Relaxed structures: P63/mmc BN(0001) on R-3m RbLaO2(0001)

9 cells of BN(0001) on 4 of RbLaO2(0001), with [1-210] along [1-210]; the film is strained by −0.8% and −0.8% in the plane and −0.3% along its normal. The learned potential PET-MAD placed the film on the substrate, for up to three pairs of terminations. DFT then relaxed up to 6 Å on each side of the interface, with the rest of the substrate held and the rest of the film rigid, and the same atoms of each slab alone.

The strained slab of P63/mmc BN(0001) alone (54 B and 54 N atoms), relaxed in r2SCAN+rVV10:
108
Lattice="-7.4447 0 0 3.7224 -6.4473 0 0 0 30.24" pbc="T T F"
B -4.205 -5.324 6.858
B -1.724 -5.324 6.858
B 0.758 -5.324 6.858
N -2.964 -4.608 6.86
N -0.483 -4.608 6.86
N 1.999 -4.607 6.86
B -5.446 -3.175 6.859
B -2.964 -3.175 6.858
B -0.482 -3.175 6.858
N -4.205 -2.459 6.86
N -1.724 -2.459 6.86
N 0.758 -2.459 6.86
B -6.686 -1.026 6.858
B -4.205 -1.026 6.858
B -1.723 -1.026 6.858
N -5.446 -0.309 6.86
N -2.964 -0.309 6.86
N -0.483 -0.309 6.86
N -4.209 -5.333 10.173
N -1.728 -5.333 10.173
N 0.754 -5.333 10.173
B -2.969 -4.616 10.173
B -0.487 -4.616 10.173
B 1.995 -4.616 10.173
N -5.45 -3.184 10.173
N -2.968 -3.183 10.173
N -0.487 -3.183 10.173
B -4.209 -2.467 10.173
B -1.728 -2.467 10.173
B 0.754 -2.467 10.173
N -6.691 -1.035 10.173
N -4.209 -1.035 10.173
N -1.728 -1.035 10.173
B -5.45 -0.318 10.173
B -2.969 -0.318 10.173
B -0.487 -0.318 10.173
B -4.216 -5.323 13.509
B -1.734 -5.323 13.509
B 0.747 -5.323 13.509
N -2.975 -4.607 13.509
N -0.494 -4.607 13.509
N 1.988 -4.607 13.509
B -5.457 -3.174 13.509
B -2.975 -3.174 13.509
B -0.494 -3.174 13.509
N -4.216 -2.458 13.509
N -1.734 -2.458 13.509
N 0.747 -2.458 13.509
B -6.697 -1.025 13.509
B -4.216 -1.025 13.509
B -1.734 -1.025 13.509
N -5.457 -0.308 13.509
N -2.975 -0.308 13.509
N -0.493 -0.308 13.509
N -4.216 -5.323 16.735
N -1.734 -5.323 16.735
N 0.747 -5.323 16.735
B -2.975 -4.607 16.735
B -0.494 -4.607 16.735
B 1.988 -4.607 16.735
N -5.457 -3.174 16.735
N -2.975 -3.174 16.735
N -0.494 -3.174 16.735
B -4.216 -2.458 16.735
B -1.734 -2.458 16.735
B 0.747 -2.458 16.735
N -6.697 -1.025 16.735
N -4.216 -1.025 16.735
N -1.734 -1.025 16.735
B -5.457 -0.308 16.735
B -2.975 -0.308 16.735
B -0.493 -0.308 16.735
B -4.203 -5.322 20.069
B -1.722 -5.322 20.069
B 0.76 -5.322 20.069
N -2.962 -4.606 20.069
N -0.481 -4.606 20.069
N 2.001 -4.606 20.069
B -5.444 -3.173 20.069
B -2.962 -3.173 20.069
B -0.481 -3.173 20.069
N -4.203 -2.457 20.069
N -1.722 -2.457 20.069
N 0.76 -2.457 20.069
B -6.685 -1.024 20.069
B -4.203 -1.024 20.069
B -1.722 -1.024 20.069
N -5.444 -0.308 20.069
N -2.962 -0.308 20.069
N -0.481 -0.308 20.069
N -4.211 -5.312 23.382
N -1.73 -5.312 23.382
N 0.752 -5.312 23.382
B -2.97 -4.596 23.382
B -0.488 -4.596 23.382
B 1.993 -4.596 23.382
N -5.452 -3.163 23.382
N -2.97 -3.163 23.382
N -0.489 -3.163 23.382
B -4.211 -2.446 23.382
B -1.729 -2.446 23.382
B 0.752 -2.446 23.382
N -6.693 -1.014 23.382
N -4.211 -1.014 23.382
N -1.73 -1.014 23.382
B -5.452 -0.297 23.382
B -2.97 -0.297 23.382
B -0.488 -0.297 23.382
